Relaxed crystal structures

KNi2Sb2 (C2/m), relaxed in r2SCAN:
{"group": "C2/m", "cell": {"a": 12.755, "b": 4.3, "c": 4.53, "beta": 106.83}, "sites": [["K", "2a", 0, 0, 0], ["Ni", "4i", 0.2472, 0, 0.8286], ["Sb", "4i", 0.3378, 0, 0.3951]]}

Y4NiSb4 (Immm), relaxed in r2SCAN:
{"group": "Immm", "cell": {"a": 8.849, "b": 8.872, "c": 12.429}, "sites": [["Y", "4e", 0.2702, 0, 0], ["Y", "4f", 0.249, 0.5, 0], ["Y", "8l", 0, 0.26, 0.253], ["Sb", "4g", 0, 0.2472, 0], ["Sb", "4h", 0, 0.2416, 0.5], ["Sb", "8m", 0.2396, 0, 0.2484], ["Ni", "4i", 0, 0, 0.1181]]}

La9Ni2Sb8 (P31m), relaxed in r2SCAN:
{"group": "P31m", "cell": {"a": 7.985, "c": 11.318}, "sites": [["Ni", "1a", 0, 0, 0.018], ["Ni", "1a", 0, 0, 0.2275], ["Sb", "2b", "1/3", "2/3", -0.0063], ["La", "3c", 0.6592, 0, 0.1611], ["Sb", "3c", 0.3201, 0, 0.3304], ["La", "1a", 0, 0, 0.5091], ["La", "2b", "1/3", "2/3", 0.4979], ["Sb", "3c", 0.6568, 0, 0.6693], ["La", "3c", 0.3173, 0, 0.8376]]}

Sc4NiSb4 (Immm), relaxed in r2SCAN:
{"group": "Immm", "cell": {"a": 8.427, "b": 8.451, "c": 11.829}, "sites": [["Sc", "4e", 0.2696, 0, 0], ["Sc", "4f", 0.2521, 0.5, 0], ["Sc", "8l", 0, 0.2585, 0.2536], ["Sb", "4g", 0, 0.2569, 0], ["Sb", "4h", 0, 0.2435, 0.5], ["Sb", "8m", 0.2446, 0, 0.25], ["Ni", "4i", 0, 0, 0.1178]]}

Ti2NiSb6 (I4/m), relaxed in r2SCAN:
{"group": "I4/m", "cell": {"a": 6.657, "c": 17.208}, "sites": [["Ni", "4e", 0, 0, 0.0725], ["Ti", "4e", 0, 0, 0.2414], ["Ti", "4e", 0, 0, 0.414], ["Sb", "8h", 0.1571, 0.6607, 0], ["Sb", "16i", 0.6551, 0.156, 0.1662]]}

NiSb2 (I4/mcm), relaxed in r2SCAN:
{"group": "I4/mcm", "cell": {"a": 6.516, "c": 5.659}, "sites": [["Ni", "4a", 0, 0, 0.25], ["Sb", "8h", 0.1676, 0.6676, 0]]}

La3NiSb6 (C2/m), relaxed in r2SCAN:
{"group": "C2/m", "cell": {"a": 6.214, "b": 18.726, "c": 9.897, "beta": 89.08}, "sites": [["Ni", "4g", 0, 0.0745, 0], ["Sb", "4i", 0.2869, 0, 0.1016], ["Sb", "8j", 0.2419, 0.1617, 0.877], ["La", "4i", 0.2433, 0, 0.7531], ["La", "8j", 0.2576, 0.1704, 0.2288], ["Sb", "4h", 0, 0.0866, 0.5], ["Sb", "4h", 0, 0.2495, 0.5], ["Sb", "4h", 0, 0.415, 0.5]]}

Ba3NiSb6 (C2/m), relaxed in r2SCAN:
{"group": "C2/m", "cell": {"a": 6.198, "b": 19.777, "c": 11.14, "beta": 93.09}, "sites": [["Ni", "4g", 0, 0.0742, 0], ["Sb", "4i", 0.299, 0, 0.0761], ["Sb", "8j", 0.2881, 0.1522, 0.9311], ["Ba", "4i", 0.2283, 0, 0.7429], ["Ba", "8j", 0.242, 0.1698, 0.2447], ["Sb", "4h", 0, 0.0974, 0.5], ["Sb", "4h", 0, 0.2424, 0.5], ["Sb", "4h", 0, 0.4265, 0.5]]}

Sc9Ni2Sb9 (P-1), no spin, relaxed in r2SCAN:
{"group": "P-1", "cell": {"a": 7.302, "b": 7.291, "c": 9.351, "alpha": 82.83, "beta": 104.76, "gamma": 99.76}, "sites": [["Sc", "2i", 0.115, 0.301, 0.9392], ["Sc", "2i", 0.3413, 0.8291, 0.8319], ["Sc", "2i", 0.556, 0.3914, 0.7227], ["Sc", "2i", 0.7681, 0.9494, 0.6018], ["Sc", "1g", 0, 0.5, 0.5], ["Sb", "2i", 0.2821, 0.9411, 0.1133], ["Sb", "2i", 0.834, 0.833, 0.3316], ["Sb", "2i", 0.3882, 0.717, 0.5541], ["Sb", "2i", 0.9409, 0.6202, 0.7728], ["Sb", "1e", 0.5, 0.5, 0], ["Ni", "2i", 0.9731, 0.0509, 0.1337]]}

Sc4NiSb4 (P-1), relaxed in r2SCAN:
{"group": "P-1", "cell": {"a": 7.313, "b": 7.305, "c": 8.393, "alpha": 72.85, "beta": 90.52, "gamma": 99.74}, "sites": [["Sc", "2i", 0.1321, 0.2691, 0.0692], ["Sc", "2i", 0.3842, 0.7464, 0.1875], ["Sc", "2i", 0.6255, 0.2544, 0.3128], ["Sc", "2i", 0.868, 0.7481, 0.4465], ["Sb", "2i", 0.2533, -0.0032, 0.8712], ["Sb", "2i", -0.0027, 0.5074, 0.2524], ["Sb", "2i", 0.2511, 0.9967, 0.3738], ["Sb", "1e", 0.5, 0.5, 0], ["Sb", "1h", 0.5, 0.5, 0.5], ["Ni", "2i", 0.0605, 0.8825, 0.1493]]}
